Relaxed structures: In0.125Ga0.875As0.125Sb0.875/In0.125Al0.875As0.1875Sb0.8125 on GaSb(001)

Each layer is strained to the substrate's lattice, and an alloy is one quasirandom cell.

A superlattice of the two layers (Al20As8Ga21In7Sb40), relaxed in r2SCAN:
96
Lattice="8.6394 0 0 0 8.6394 0 0 0 36.669" pbc="T T T"
Ga 8.623 4.298 0.646
In 0.059 0.022 0.711
Ga 4.329 4.304 0.84
Ga 4.238 0.017 0.88
Sb 2.108 4.308 2.241
As 2.199 0.014 2.294
Sb 6.524 4.295 2.288
Sb 6.426 0.02 2.351
Ga 2.133 2.075 3.731
Ga 2.144 6.568 3.667
Ga 6.497 6.465 3.801
Ga 6.505 2.17 3.859
Sb 4.276 6.484 5.233
Sb 4.289 2.153 5.288
Sb 0.044 6.501 5.273
Sb 0.028 2.138 5.372
Ga 4.275 4.339 6.769
Ga 0.044 4.367 6.839
Ga 4.29 8.618 6.798
Ga 0.021 8.59 6.873
Sb 6.44 4.426 8.283
Sb 6.448 8.532 8.311
Sb 2.199 4.345 8.381
Sb 2.182 8.618 8.402
Ga 2.186 2.174 9.875
In 6.463 2.16 9.895
Ga 2.263 6.47 9.959
Ga 6.35 6.481 9.963
Sb 0.002 6.418 11.366
As 4.29 6.505 11.427
Sb 4.218 2.136 11.52
Sb 0.108 2.229 11.467
Ga 4.295 4.445 12.839
Ga 0.028 4.359 12.988
Ga 4.219 8.52 12.969
In 0.121 8.606 13.082
Sb 6.428 4.355 14.405
Sb 2.222 4.368 14.462
Sb 6.365 8.601 14.521
As 2.302 8.592 14.568
Ga 2.251 2.089 15.9
Ga 6.4 2.189 15.929
Ga 6.433 6.446 16.03
Ga 2.236 6.547 15.992
Sb 0.003 2.219 17.324
Sb 0.022 6.418 17.43
Sb 4.331 2.162 17.566
Sb 4.324 6.476 17.634
In 8.612 0.032 19.031
Al 0.009 4.286 18.992
Al 4.358 0.023 19.157
Al 4.327 4.296 19.159
Sb 2.106 4.222 20.607
Sb 2.198 0.098 20.675
Sb 6.55 4.315 20.655
Sb 6.456 0.002 20.778
Al 2.04 2.175 22.282
Al 6.599 2.186 22.268
In 2.076 6.465 22.261
Al 6.591 6.452 22.279
Sb 4.321 2.178 23.691
As 8.634 2.165 23.72
Sb 4.409 6.469 23.813
As 8.554 6.476 23.788
Al 8.62 0.009 25.086
Al 8.622 4.313 25.092
Al 4.33 0.048 25.275
Al 4.326 4.279 25.282
Sb 2.099 0.026 26.725
Sb 6.535 0.037 26.745
Sb 2.109 4.301 26.714
Sb 6.523 4.289 26.733
Al 2.154 6.474 28.237
Al 6.483 6.475 28.234
Al 2.047 2.175 28.322
Al 6.593 2.172 28.323
As 8.628 2.246 29.719
Sb 4.335 2.148 29.776
Sb 8.635 6.393 29.753
Sb 4.323 6.488 29.81
Al 8.611 4.194 31.243
In 8.625 0.1 31.26
Al 4.351 4.297 31.34
Al 4.346 0.017 31.381
Sb 2.131 4.202 32.776
Sb 2.203 0.103 32.918
Sb 6.513 4.296 32.903
Sb 6.453 0.004 33
In 2.065 6.426 34.44
Al 2.075 2.205 34.5
Al 6.56 2.174 34.519
Al 6.575 6.449 34.501
As 0.007 2.247 35.873
Sb 4.305 2.162 35.988
As 8.56 6.39 35.958
Sb 4.376 6.477 36.034
